Relaxed structures: monolayer GaTe on PdBi2

The learned potential PET-MAD placed the sheet on the contact. DFT then relaxed the sheet and the contact's outer planes.

The sheet on a slab of the contact (Bi76Ga30Pd38Te30), relaxed in r2SCAN+rVV10:
174
Lattice="-2.0319 10.5582 0 -20.3192 0 0 0 0 32.8331" pbc="T T F"
Bi -11.817 0.278 7.129
Bi -15.133 0.834 7.129
Bi -18.448 1.389 7.129
Bi -1.444 1.945 7.129
Bi -4.759 2.501 7.129
Bi -8.074 3.056 7.129
Bi -11.389 3.612 7.129
Bi -14.705 4.168 7.129
Bi -18.02 4.723 7.129
Bi -1.016 5.279 7.129
Bi -4.331 5.835 7.129
Bi -7.646 6.391 7.129
Bi -10.962 6.946 7.129
Bi -14.277 7.502 7.129
Bi -17.592 8.058 7.129
Bi -20.907 8.613 7.129
Bi -3.903 9.169 7.129
Bi -7.219 9.725 7.129
Bi -10.534 10.28 7.129
Pd 0 0 8.89
Pd -3.315 0.556 8.89
Pd -6.63 1.111 8.89
Pd -9.946 1.667 8.89
Pd -13.261 2.223 8.89
Pd -16.576 2.778 8.89
Pd -19.892 3.334 8.89
Pd -2.888 3.89 8.89
Pd -6.203 4.446 8.89
Pd -9.518 5.001 8.89
Pd -12.833 5.557 8.89
Pd -16.148 6.113 8.89
Pd -19.464 6.668 8.89
Pd -2.46 7.224 8.89
Pd -5.775 7.78 8.89
Pd -9.09 8.335 8.89
Pd -12.405 8.891 8.89
Pd -15.721 9.447 8.89
Pd -19.036 10.002 8.89
Bi -11.817 0.278 10.648
Bi -15.133 0.834 10.648
Bi -18.448 1.389 10.648
Bi -1.444 1.945 10.648
Bi -4.759 2.501 10.648
Bi -8.074 3.056 10.648
Bi -11.389 3.612 10.648
Bi -14.705 4.168 10.648
Bi -18.02 4.723 10.648
Bi -1.016 5.279 10.648
Bi -4.331 5.835 10.648
Bi -7.646 6.391 10.648
Bi -10.962 6.946 10.648
Bi -14.277 7.502 10.648
Bi -17.592 8.058 10.648
Bi -20.907 8.613 10.648
Bi -3.903 9.169 10.648
Bi -7.219 9.725 10.648
Bi -10.534 10.28 10.648
Bi -0.068 0.061 13.491
Bi -3.319 0.632 13.531
Bi -12.798 5.497 13.474
Bi -15.551 9.229 13.502
Bi -6.686 1.113 13.614
Bi -10.047 1.714 13.576
Bi -2.848 3.928 13.643
Bi -6.149 4.365 13.574
Bi -9.478 4.968 13.585
Bi -16.201 6.029 13.635
Bi -19.575 6.919 13.557
Bi -12.334 8.822 13.648
Bi -13.343 2.129 13.679
Bi -19.867 3.459 13.656
Bi -2.545 7.307 13.65
Bi -5.814 7.794 13.665
Bi -18.962 10.093 13.718
Bi -9.055 8.333 13.779
Bi -16.628 2.803 13.883
Pd -11.756 0.201 15.354
Pd -14.756 0.33 15.394
Pd -18.734 1.313 15.404
Pd -1.427 1.914 15.359
Pd -4.749 2.443 15.376
Pd -8.097 3.054 15.373
Pd -11.434 3.682 15.354
Pd -14.486 4.276 15.394
Pd -18.34 5.154 15.397
Pd -21.347 5.41 15.359
Pd -4.409 5.817 15.373
Pd -7.517 6.16 15.394
Pd -10.99 6.73 15.376
Pd -14.174 7.255 15.362
Pd -17.481 8.014 15.367
Pd -21.05 8.86 15.37
Pd -3.979 9.363 15.37
Pd -7.122 9.902 15.385
Pd -10.657 10.469 15.362
Bi -16.662 2.834 16.93
Bi -9.01 8.293 17.012
Bi -18.956 10.091 17.049
Bi -6.699 1.134 17.149
Bi -13.328 2.129 17.06
Bi -19.885 3.46 17.093
Bi -2.849 3.91 17.111
Bi -16.206 6.065 17.118
Bi -2.538 7.345 17.105
Bi -5.818 7.81 17.106
Bi -12.329 8.794 17.09
Bi -3.306 0.663 17.219
Bi -10.067 1.731 17.157
Bi -6.136 4.316 17.196
Bi -9.478 4.939 17.173
Bi -12.765 5.503 17.248
Bi -19.607 6.963 17.186
Bi -15.488 9.2 17.241
Bi -0.117 0.045 17.255
Te -20.766 2.714 20.82
Te -16.71 2.731 20.825
Te -4.507 2.731 20.771
Te -12.649 2.76 20.813
Te -8.569 2.753 20.765
Te -18.724 6.234 20.838
Te -2.474 6.23 20.816
Te -14.678 6.273 20.806
Te -10.613 6.288 20.776
Te -6.547 6.259 20.781
Te -20.76 9.761 20.804
Te -16.73 9.787 20.821
Te -12.653 9.801 20.804
Te -8.574 9.783 20.776
Te -4.501 9.751 20.799
Ga -8.57 0.413 22.046
Ga -4.506 0.389 22.047
Ga -10.594 3.936 22.044
Ga -6.537 3.909 22.047
Ga -16.721 0.39 22.102
Ga -12.655 0.408 22.069
Ga -0.445 0.365 22.078
Ga -18.741 3.889 22.102
Ga -14.681 3.929 22.082
Ga -2.487 3.883 22.077
Ga -20.766 7.419 22.077
Ga -16.701 7.439 22.09
Ga -12.639 7.448 22.063
Ga -8.575 7.442 22.052
Ga -4.515 7.412 22.067
Ga -16.717 0.392 24.53
Ga -12.65 0.401 24.496
Ga -8.572 0.401 24.475
Ga -4.515 0.387 24.478
Ga -0.45 0.375 24.507
Ga -18.74 3.897 24.528
Ga -14.683 3.919 24.509
Ga -10.603 3.926 24.475
Ga -6.542 3.91 24.478
Ga -2.486 3.893 24.505
Ga -20.77 7.424 24.507
Ga -16.704 7.437 24.516
Ga -12.642 7.44 24.491
Ga -8.576 7.435 24.481
Ga -4.517 7.415 24.494
Te -8.578 2.744 25.737
Te -12.633 2.752 25.744
Te -10.607 6.266 25.745
Te -6.553 6.251 25.749
Te -12.637 9.791 25.739
Te -8.58 9.779 25.741
Te -4.524 9.764 25.749
Te -20.777 2.72 25.774
Te -16.702 2.739 25.788
Te -4.524 2.726 25.754
Te -2.485 6.244 25.757
Te -18.738 6.254 25.767
Te -14.667 6.267 25.766
Te -20.777 9.763 25.782
Te -16.704 9.784 25.773
